Relaxed crystal structures

KLa2CuS6 (C2/c), relaxed in r2SCAN:
{"group": "C2/c", "cell": {"a": 6.932, "b": 21.451, "c": 6.966, "beta": 105.26}, "sites": [["K", "4d", 0.25, 0.25, 0.5], ["La", "4e", 0, 0.0721, 0.75], ["La", "4e", 0.5, 0.0667, 0.25], ["Cu", "4e", 0, 0.0805, 0.25], ["S", "8f", 0.2389, 0.0269, 0.4867], ["S", "8f", 0.1513, 0.1596, 0.1014], ["S", "8f", 0.652, 0.1504, 0.5839]]}

KCuS (Pnma), relaxed in r2SCAN:
{"group": "Pnma", "cell": {"a": 10.755, "b": 5.242, "c": 6.257}, "sites": [["K", "4c", 0.346, 0.25, 0.981], ["Cu", "4a", 0, 0, 0], ["S", "4c", 0.0886, 0.25, 0.2238]]}

Cs2PbCu4S4 (C2/m), relaxed in r2SCAN:
{"group": "C2/m", "cell": {"a": 18.202, "b": 3.907, "c": 7.712, "beta": 112.79}, "sites": [["Cs", "4i", 0.2405, 0, 0.7494], ["Pb", "2c", 0, 0, 0.5], ["Cu", "4i", 0.9332, 0, 0.0344], ["Cu", "4i", 0.5386, 0, 0.1955], ["S", "4i", 0.1109, 0, 0.2856], ["S", "4i", 0.4093, 0, 0.1833]]}

KCu3S2 (C2/m), relaxed in r2SCAN:
{"group": "C2/m", "cell": {"a": 14.519, "b": 3.87, "c": 8.247, "beta": 113.06}, "sites": [["K", "4i", 0.3662, 0, 0.4567], ["Cu", "4i", 0.9059, 0, 0.8613], ["Cu", "4i", 0.4349, 0, 0.0884], ["Cu", "4i", 0.8101, 0, 0.08], ["S", "4i", 0.9774, 0, 0.2588], ["S", "4i", 0.3065, 0, 0.8089]]}

CsNaCu6S4 (R3m), relaxed in r2SCAN:
{"group": "R3m", "cell": {"a": 5.225, "c": 39.907}, "sites": [["Cs", "3a", 0, 0, 0], ["Na", "3a", 0, 0, 0.1473], ["Cu", "9b", 0.5014, 0.4986, 0.0906], ["Cu", "9b", 0.5011, 0.4989, 0.9186], ["S", "3a", 0, 0, 0.3857], ["S", "3a", 0, 0, 0.7969], ["S", "3a", 0, 0, 0.2139], ["S", "3a", 0, 0, 0.6245]]}

CsNaCu6S4 (C2/m), relaxed in r2SCAN:
{"group": "C2/m", "cell": {"a": 14.568, "b": 3.865, "c": 16.89, "beta": 114.95}, "sites": [["Cs", "4i", 0.3594, 0, 0.4771], ["Na", "4i", 0.6348, 0, 0.0233], ["Cu", "4i", 0.8806, 0, 0.1626], ["Cu", "4i", 0.0702, 0, 0.2984], ["Cu", "4i", 0.4135, 0, 0.2759], ["Cu", "4i", 0.5355, 0, 0.184], ["Cu", "4i", 0.7868, 0, 0.2691], ["Cu", "4i", 0.1601, 0, 0.1866], ["S", "4i", 0.9579, 0, 0.3599], ["S", "4i", 0.9896, 0, 0.0991], ["S", "4i", 0.279, 0, 0.1374], ["S", "4i", 0.6694, 0, 0.3203]]}

CsNaCu6S4 (P-1), relaxed in r2SCAN:
{"group": "P-1", "cell": {"a": 7.497, "b": 3.907, "c": 15.567, "alpha": 90.75, "beta": 98.37, "gamma": 74.16}, "sites": [["Cs", "2i", 0.7311, 0.6373, 0.4747], ["Na", "1c", 0, 0.5, 0], ["Na", "1d", 0.5, 0, 0], ["Cu", "2i", 0.9832, 0.0484, 0.161], ["Cu", "2i", 0.2759, 0.8989, 0.3023], ["Cu", "2i", 0.9846, 0.4768, 0.2825], ["Cu", "2i", 0.2804, 0.3113, 0.18], ["Cu", "2i", 0.7323, 0.075, 0.2641], ["Cu", "2i", 0.5237, 0.669, 0.1935], ["S", "2i", 1.0125, -0.0242, 0.3636], ["S", "2i", 0.244, 0.8375, 0.0958], ["S", "2i", 0.7961, 0.6453, 0.1469], ["S", "2i", 0.4594, 0.3062, 0.3145]]}

CsNaCu6S4 (Cm), relaxed in r2SCAN:
{"group": "Cm", "cell": {"a": 14.558, "b": 3.868, "c": 10.416, "beta": 131.3}, "sites": [["Cs", "2a", 0.498, 0, 0.5], ["Na", "2a", 0.7243, 0, 0.4397], ["Cu", "2a", 0.8705, 0, 0.8588], ["Cu", "2a", 0.1215, 0, 0.1264], ["Cu", "2a", 0.4574, 0, 0.0859], ["Cu", "2a", 0.5356, 0, 0.9033], ["Cu", "2a", 0.8296, 0, 0.0739], ["Cu", "2a", 0.1666, 0, 0.9164], ["S", "2a", 0.043, 0, 0.2583], ["S", "2a", 0.9565, 0, 0.7398], ["S", "2a", 0.2656, 0, 0.8229], ["S", "2a", 0.7312, 0, 0.1701]]}

RbNaCu6S4 (P-1), relaxed in r2SCAN:
{"group": "P-1", "cell": {"a": 7.497, "b": 3.88, "c": 15.229, "alpha": 90.82, "beta": 98.95, "gamma": 74.25}, "sites": [["Rb", "2i", 0.7384, 0.6325, 0.4753], ["Na", "1c", 0, 0.5, 0], ["Na", "1d", 0.5, 0, 0], ["Cu", "2i", 0.9864, 0.0357, 0.1669], ["Cu", "2i", 0.28, 0.8802, 0.3092], ["Cu", "2i", 0.9899, 0.4812, 0.2877], ["Cu", "2i", 0.2818, 0.3201, 0.1875], ["Cu", "2i", 0.7322, 0.0783, 0.2695], ["Cu", "2i", 0.5242, 0.6776, 0.1956], ["S", "2i", 0.0154, 0.9803, 0.3714], ["S", "2i", 0.2442, 0.843, 0.0988], ["S", "2i", 0.7965, 0.6372, 0.149], ["S", "2i", 0.4657, 0.2886, 0.3261]]}

CsNaCu6S4 (C2/m), relaxed in r2SCAN:
{"group": "C2/m", "cell": {"a": 14.547, "b": 3.893, "c": 15.563, "beta": 86.73}, "sites": [["Cs", "4i", 0.3723, 0, 0.4774], ["Na", "4i", 0.6295, 0, 0.0041], ["Cu", "4i", 0.0611, 0, 0.1671], ["Cu", "4i", 0.1817, 0, 0.3016], ["Cu", "4i", 0.5363, 0, 0.2797], ["Cu", "4i", 0.7108, 0, 0.1892], ["Cu", "4i", 0.9138, 0, 0.2729], ["Cu", "4i", 0.332, 0, 0.1941], ["S", "4i", 0.0355, 0, 0.3617], ["S", "4i", 0.208, 0, 0.1071], ["S", "4i", 0.4772, 0, 0.143], ["S", "4i", 0.7682, 0, 0.3234]]}

CsNaCu6S4 (Cmcm), relaxed in r2SCAN:
{"group": "Cmcm", "cell": {"a": 3.871, "b": 14.533, "c": 15.362}, "sites": [["Cs", "4c", 0, 0.2605, 0.25], ["Na", "4c", 0, 0.5085, 0.25], ["Cu", "8f", 0, 0.9366, 0.9324], ["Cu", "8f", 0, 0.4174, 0.0455], ["Cu", "8f", 0, 0.7936, 0.0414], ["S", "8f", 0, 0.922, 0.1306], ["S", "8f", 0, 0.3499, 0.9092]]}

RbNaCu6S4 (Cmcm), relaxed in r2SCAN:
{"group": "Cmcm", "cell": {"a": 3.86, "b": 14.496, "c": 14.962}, "sites": [["Rb", "4c", 0, 0.2649, 0.25], ["Na", "4c", 0, 0.5128, 0.25], ["Cu", "8f", 0, 0.9355, 0.9297], ["Cu", "8f", 0, 0.4144, 0.0438], ["Cu", "8f", 0, 0.7915, 0.0428], ["S", "8f", 0, 0.9207, 0.1311], ["S", "8f", 0, 0.3498, 0.9016]]}

RbNaCu6S4 (P-3m1), relaxed in r2SCAN:
{"group": "P-3m1", "cell": {"a": 5.137, "c": 11.998}, "sites": [["Rb", "1a", 0, 0, 0], ["Na", "1b", 0, 0, 0.5], ["Cu", "6i", 0.5006, 0.4994, 0.2695], ["S", "2d", "1/3", "2/3", 0.1384], ["S", "2d", "2/3", "1/3", 0.4018]]}

CsNaCu6S4 (P1), relaxed in r2SCANh:
{"group": "P1", "cell": {"a": 7.513, "b": 3.924, "c": 15.516, "alpha": 90.57, "beta": 98.47, "gamma": 74.18}, "sites": [["Cs", "1a", 0.7311, 0.6373, 0.4747], ["Cs", "1a", 0.2676, 0.3616, 0.5244], ["Na", "1a", 0.0071, 0.4903, 0.003], ["Na", "1a", 0.5026, 0.822, 0.9843], ["Cu", "1a", 0.9776, 0.0538, 0.1605], ["Cu", "1a", 0.0169, 0.9541, 0.8413], ["Cu", "1a", 0.2768, 0.9015, 0.304], ["Cu", "1a", 0.7235, 0.0944, 0.6979], ["Cu", "1a", 0.9809, 0.4786, 0.2839], ["Cu", "1a", 0.0198, 0.5209, 0.7187], ["Cu", "1a", 0.2819, 0.3161, 0.1801], ["Cu", "1a", 0.7238, 0.6737, 0.8216], ["Cu", "1a", 0.7312, 0.0793, 0.2649], ["Cu", "1a", 0.2672, 0.9194, 0.7361], ["Cu", "1a", 0.5223, 0.6769, 0.1937], ["Cu", "1a", 0.478, 0.32, 0.8065], ["S", "1a", 0.0126, 0.9755, 0.3646], ["S", "1a", 0.9869, 0.0239, 0.6377], ["S", "1a", 0.2408, 0.8476, 0.0976], ["S", "1a", 0.7549, 0.1476, 0.9068], ["S", "1a", 0.7947, 0.6474, 0.1476], ["S", "1a", 0.2055, 0.3534, 0.8545], ["S", "1a", 0.4589, 0.3077, 0.3155], ["S", "1a", 0.5409, 0.6895, 0.6871]]}

RbNaCu6S4 (Cm), relaxed in r2SCAN:
{"group": "Cm", "cell": {"a": 14.46, "b": 3.855, "c": 15.254, "beta": 99.52}, "sites": [["Rb", "2a", 0, 0, 0], ["Rb", "2a", 0.2612, 0, 0.0472], ["Na", "2a", 0.1284, 0, 0.5188], ["Na", "2a", 0.3853, 0, 0.5453], ["Cu", "2a", 0.1194, 0, 0.8048], ["Cu", "2a", 0.1398, 0, 0.2367], ["Cu", "2a", 0.2672, 0, 0.711], ["Cu", "2a", 0.3702, 0, 0.332], ["Cu", "2a", 0.4922, 0, 0.2133], ["Cu", "2a", 0.4946, 0, 0.797], ["Cu", "2a", 0.622, 0, 0.689], ["Cu", "2a", 0.6406, 0, 0.3523], ["Cu", "2a", 0.7682, 0, 0.2498], ["Cu", "2a", 0.7677, 0, 0.8284], ["Cu", "2a", 0.8914, 0, 0.7185], ["Cu", "2a", 0.9907, 0, 0.3309], ["S", "2a", 0.0252, 0, 0.6653], ["S", "2a", 0.2338, 0, 0.3763], ["S", "2a", 0.3607, 0, 0.8501], ["S", "2a", 0.5119, 0, 0.4207], ["S", "2a", 0.6251, 0, 0.1509], ["S", "2a", 0.6365, 0, 0.8914], ["S", "2a", 0.7517, 0, 0.6202], ["S", "2a", 0.8998, 0, 0.1915]]}
